Relaxed structures: BeCu2SiTe4

In BeCu2SiTe4, one Te atom in 16 was replaced by Se, Sb or Bi. All runs used one cell of 32 atoms, in which the atoms and the lattice relaxed.

BeCu2SiTe4 (I-42m), relaxed in r2SCAN+D4:
{"group": "I-42m", "cell": {"a": 5.789, "c": 11.832}, "sites": [["Be", "2a", 0, 0, 0], ["Cu", "4d", 0, 0.5, 0.25], ["Si", "2b", 0, 0, 0.5], ["Te", "8i", 0.2442, 0.2442, 0.1243]]}

Se substituting for Te in BeCu2SiTe4 (I-42m), 1 in 16, relaxed in r2SCAN:
32
Lattice="-5.7927 -5.7927 0 -5.7807 5.7807 -0.0025 -0.0086 -5.7841 -11.8301" pbc="T T T"
Be -5.804 -5.782 -11.817
Si -8.686 -2.899 -11.826
Te -4.389 -7.197 -10.353
Te -1.423 -4.369 -10.404
Te -4.385 -1.407 -10.358
Te -7.214 -4.371 -10.319
Cu -5.813 -8.689 -8.884
Cu -2.897 -5.773 -8.884
Cu -8.703 -5.803 -8.835
Cu -5.782 -2.882 -8.835
Te -7.282 -7.296 -7.353
Te -10.13 -4.309 -7.358
Te -4.289 -4.304 -7.353
Te -7.277 -1.455 -7.358
Si -5.791 -5.795 -5.91
Be -8.695 -2.891 -5.906
Si -5.842 0.049 -5.858
Be -2.814 -2.979 -5.839
Se -7.237 1.444 -4.519
Te -7.273 -4.312 -4.439
Te -10.101 -1.484 -4.425
Te -4.321 -1.471 -4.429
Cu -8.594 0.063 -3.065
Cu -5.856 2.801 -3.065
Cu -5.787 -2.901 -2.946
Cu -2.892 -0.005 -2.946
Te -4.336 -4.384 -1.499
Te -1.409 -1.457 -1.499
Te -7.202 -1.395 -1.487
Te -4.398 1.409 -1.487
Si -8.703 -2.883 -0.029
Be -11.561 -0.024 -0.044

Se substituting for Te in BeCu2SiTe4 (I-42m), 1 in 16, relaxed in PBEsol:
32
Lattice="-5.7587 -5.7587 0 -5.7473 5.7473 -0.0028 -0.0086 -5.7502 -11.6857" pbc="T T T"
Si -2.889 -8.628 -11.678
Be -5.773 -5.745 -11.673
Te -1.406 -4.353 -10.271
Te -4.374 -7.143 -10.217
Te -7.165 -4.353 -10.179
Te -4.37 -1.389 -10.219
Cu -5.78 -8.639 -8.777
Cu -2.879 -5.738 -8.777
Cu -8.652 -5.77 -8.724
Cu -5.748 -2.866 -8.724
Te -7.25 -7.265 -7.272
Te -10.063 -4.274 -7.279
Te -4.253 -4.268 -7.272
Te -7.244 -1.455 -7.279
Si -5.757 -5.761 -5.839
Be -2.799 -2.96 -5.76
Be -8.645 -2.873 -5.835
Si -5.809 0.05 -5.785
Te -7.24 -4.277 -4.375
Te -10.034 -1.484 -4.359
Te -4.286 -1.472 -4.366
Se -7.208 1.449 -4.446
Cu -8.54 0.064 -3.033
Cu -5.823 2.781 -3.033
Cu -5.752 -2.886 -2.909
Cu -2.873 -0.006 -2.909
Te -4.316 -4.371 -1.492
Te -7.151 -1.376 -1.481
Te -1.388 -1.443 -1.492
Te -4.382 1.393 -1.481
Si -8.654 -2.864 -0.03
Be -11.493 -0.025 -0.047

Se substituting for Te in BeCu2SiTe4 (I-42m), 1 in 16, relaxed in r2SCAN+D4:
32
Lattice="-5.7671 -5.7671 0 -5.7547 5.7547 -0.0027 -0.0089 -5.7582 -11.7793" pbc="T T T"
Be -5.779 -5.755 -11.766
Si -8.648 -2.886 -11.774
Te -1.415 -4.352 -10.361
Te -4.372 -7.162 -10.308
Te -7.18 -4.354 -10.274
Te -4.369 -1.399 -10.313
Cu -5.788 -8.651 -8.846
Cu -8.665 -5.778 -8.796
Cu -2.883 -5.746 -8.846
Cu -5.756 -2.869 -8.796
Te -7.252 -7.267 -7.321
Te -10.083 -4.287 -7.326
Te -4.267 -4.282 -7.321
Te -7.247 -1.451 -7.326
Si -5.765 -5.769 -5.884
Be -8.656 -2.878 -5.88
Be -2.802 -2.965 -5.812
Si -5.816 0.049 -5.833
Se -7.207 1.44 -4.5
Te -7.244 -4.291 -4.42
Te -10.054 -1.48 -4.404
Te -4.299 -1.468 -4.411
Cu -8.554 0.064 -3.053
Cu -5.831 2.786 -3.053
Cu -5.762 -2.888 -2.933
Cu -2.879 -0.005 -2.933
Te -4.318 -4.368 -1.493
Te -7.168 -1.386 -1.481
Te -1.4 -1.449 -1.493
Te -4.381 1.401 -1.481
Si -8.665 -2.87 -0.03
Be -11.509 -0.025 -0.046

Sb substituting for Te in BeCu2SiTe4 (I-42m), 1 in 16, relaxed in r2SCAN:
32
Lattice="-5.7704 -5.7704 0 -5.8068 5.8068 0.0013 0.0195 -5.79 -11.9654" pbc="T T T"
Si -2.869 -2.902 -11.952
Be -5.79 0.02 -11.939
Te -4.35 -7.19 -10.493
Te -7.184 -4.357 -10.501
Te -4.359 -1.411 -10.477
Te -1.393 -4.378 -10.449
Cu -5.738 -8.665 -8.956
Cu -8.655 -5.758 -8.975
Cu -2.875 -5.803 -8.956
Cu -5.783 -2.886 -8.975
Te -7.241 -7.247 -7.482
Te -10.072 -4.291 -7.464
Te -4.294 -4.3 -7.482
Te -7.25 -1.469 -7.464
Si -5.776 -5.765 -5.994
Be -8.659 -2.882 -6.001
Be -2.882 -2.888 -5.977
Si -5.834 0.064 -5.931
Te -7.249 -4.292 -4.499
Te -10.086 -1.455 -4.501
Te -4.306 -1.465 -4.532
Sb -7.321 1.55 -4.47
Cu -5.766 -2.868 -2.999
Cu -8.681 0.037 -2.988
Cu -2.903 -0.005 -2.999
Cu -5.807 2.911 -2.988
Te -4.378 -4.365 -1.479
Te -7.203 -1.4 -1.497
Te -1.406 -1.393 -1.479
Te -4.37 1.432 -1.497
Si -2.884 -2.886 -0.006
Be -5.787 0.016 -0.021

Sb substituting for Te in BeCu2SiTe4 (I-42m), 1 in 16, relaxed in PBEsol:
32
Lattice="-5.73 -5.73 0 -5.7707 5.7707 0.0011 0.0215 -5.7515 -11.8347" pbc="T T T"
Si -2.846 -2.884 -11.821
Be -5.753 0.023 -11.806
Te -4.329 -7.131 -10.369
Te -7.124 -4.336 -10.378
Te -4.339 -1.391 -10.355
Te -1.371 -4.359 -10.321
Cu -5.693 -8.607 -8.857
Cu -2.853 -5.767 -8.857
Cu -8.595 -5.717 -8.88
Cu -5.743 -2.865 -8.88
Te -7.199 -7.206 -7.414
Te -9.994 -4.252 -7.391
Te -4.254 -4.261 -7.414
Te -7.208 -1.466 -7.391
Si -5.736 -5.724 -5.928
Be -8.602 -2.858 -5.933
Be -2.867 -2.863 -5.922
Si -5.8 0.07 -5.863
Te -4.268 -1.462 -4.478
Te -7.21 -4.25 -4.438
Te -10.009 -1.451 -4.445
Sb -7.286 1.556 -4.41
Cu -5.726 -2.846 -2.968
Cu -2.884 -0.004 -2.968
Cu -8.631 0.036 -2.945
Cu -5.766 2.901 -2.945
Te -4.359 -4.343 -1.474
Te -7.145 -1.379 -1.494
Te -1.387 -1.371 -1.474
Te -4.351 1.415 -1.494
Si -2.864 -2.866 -0.006
Be -5.748 0.018 -0.022

Sb substituting for Te in BeCu2SiTe4 (I-42m), 1 in 16, relaxed in r2SCAN+D4:
32
Lattice="-5.7435 -5.7435 0 -5.7806 5.7806 0.0012 0.0198 -5.7634 -11.9161" pbc="T T T"
Si -2.855 -2.889 -11.902
Be -5.764 0.02 -11.889
Te -4.333 -7.155 -10.45
Te -7.148 -4.339 -10.458
Te -1.384 -4.36 -10.406
Te -4.342 -1.402 -10.434
Cu -5.71 -8.625 -8.92
Cu -2.862 -5.777 -8.92
Cu -8.615 -5.73 -8.939
Cu -5.757 -2.872 -8.939
Te -7.21 -7.215 -7.452
Te -4.272 -4.277 -7.452
Te -10.023 -4.269 -7.433
Te -7.219 -1.464 -7.433
Si -5.749 -5.738 -5.969
Be -8.62 -2.867 -5.975
Be -2.87 -2.874 -5.955
Si -5.808 0.064 -5.906
Te -7.218 -4.269 -4.48
Te -4.284 -1.46 -4.514
Te -10.037 -1.45 -4.483
Sb -7.29 1.547 -4.451
Cu -5.739 -2.854 -2.987
Cu -8.643 0.036 -2.974
Cu -2.889 -0.005 -2.987
Cu -5.78 2.899 -2.974
Te -4.36 -4.347 -1.473
Te -7.167 -1.391 -1.491
Te -1.397 -1.384 -1.473
Te -4.353 1.424 -1.491
Si -2.871 -2.873 -0.006
Be -5.76 0.017 -0.021

Bi substituting for Te in BeCu2SiTe4 (I-42m), 1 in 16, relaxed in r2SCAN:
32
Lattice="-5.7749 -5.7749 0 -5.8261 5.8261 0.0028 0.0284 -5.8033 -11.9899" pbc="T T T"
Si -2.859 -2.916 -11.964
Be -5.806 0.031 -11.945
Te -4.346 -7.204 -10.52
Te -7.188 -4.362 -10.536
Te -1.386 -4.388 -10.452
Te -4.36 -1.415 -10.505
Cu -5.726 -8.678 -8.97
Cu -8.657 -5.762 -9.009
Cu -2.872 -5.823 -8.97
Cu -5.788 -2.892 -9.009
Te -7.24 -7.249 -7.512
Te -10.074 -4.298 -7.493
Te -4.3 -4.309 -7.512
Te -7.252 -1.475 -7.493
Si -5.786 -5.764 -6.014
Be -8.661 -2.889 -6.032
Be -2.92 -2.855 -6.031
Si -5.843 0.068 -5.96
Te -4.313 -1.462 -4.558
Te -7.257 -4.293 -4.513
Te -10.1 -1.45 -4.539
Bi -7.366 1.591 -4.416
Cu -5.772 -2.863 -3.016
Cu -2.912 -0.003 -3.016
Cu -8.774 -0.024 -2.923
Cu -5.751 2.999 -2.923
Te -4.4 -4.359 -1.472
Te -7.211 -1.407 -1.496
Te -1.415 -1.375 -1.472
Te -4.368 1.436 -1.496
Be -5.796 0.021 -0.026
Si -8.711 2.936 -0.002

Bi substituting for Te in BeCu2SiTe4 (I-42m), 1 in 16, relaxed in PBEsol:
32
Lattice="-5.7348 -5.7348 0 -5.79 5.79 0.0029 0.0306 -5.7655 -11.8585" pbc="T T T"
Si -2.834 -2.901 -11.832
Be -5.769 0.035 -11.808
Te -4.323 -7.146 -10.395
Te -7.128 -4.342 -10.413
Te -4.338 -1.396 -10.383
Te -1.365 -4.37 -10.319
Cu -5.68 -8.619 -8.87
Cu -2.85 -5.79 -8.87
Cu -8.597 -5.722 -8.913
Cu -5.747 -2.872 -8.913
Te -7.198 -7.209 -7.444
Te -9.996 -4.261 -7.419
Te -4.261 -4.272 -7.444
Te -7.209 -1.474 -7.419
Be -8.603 -2.866 -5.962
Be -2.902 -2.832 -5.976
Si -5.748 -5.722 -5.947
Si -5.808 0.073 -5.89
Te -7.218 -4.251 -4.45
Te -4.274 -1.46 -4.503
Te -10.024 -1.446 -4.486
Bi -7.328 1.593 -4.355
Cu -5.733 -2.84 -2.985
Cu -2.895 -0.002 -2.985
Cu -8.726 -0.024 -2.879
Cu -5.711 2.991 -2.879
Te -4.386 -4.336 -1.465
Te -7.153 -1.386 -1.492
Te -1.399 -1.349 -1.465
Te -4.349 1.419 -1.492
Be -5.756 0.021 -0.027
Si -8.654 2.92 -0.003

Bi substituting for Te in BeCu2SiTe4 (I-42m), 1 in 16, relaxed in r2SCAN+D4:
32
Lattice="-5.748 -5.748 0 -5.7993 5.7993 0.0027 0.0285 -5.7765 -11.9402" pbc="T T T"
Si -2.845 -2.903 -11.914
Be -5.78 0.032 -11.894
Te -4.328 -7.168 -10.477
Te -7.152 -4.344 -10.493
Te -4.342 -1.406 -10.462
Te -1.378 -4.37 -10.407
Cu -8.617 -5.735 -8.972
Cu -5.761 -2.879 -8.972
Cu -5.699 -8.637 -8.933
Cu -2.859 -5.797 -8.933
Te -7.209 -7.218 -7.482
Te -10.025 -4.276 -7.462
Te -4.278 -4.287 -7.482
Te -7.22 -1.471 -7.462
Si -5.76 -5.736 -5.988
Be -8.621 -2.875 -6.005
Be -2.906 -2.842 -6.008
Si -5.817 0.069 -5.935
Te -7.226 -4.27 -4.493
Te -4.291 -1.457 -4.54
Te -10.051 -1.445 -4.522
Bi -7.335 1.587 -4.397
Cu -5.745 -2.849 -3.003
Cu -2.899 -0.003 -3.003
Cu -8.734 -0.024 -2.91
Cu -5.724 2.986 -2.91
Te -4.383 -4.342 -1.466
Te -7.175 -1.398 -1.49
Te -1.406 -1.365 -1.466
Te -4.35 1.427 -1.49
Be -5.769 0.021 -0.027
Si -8.671 2.923 -0.002
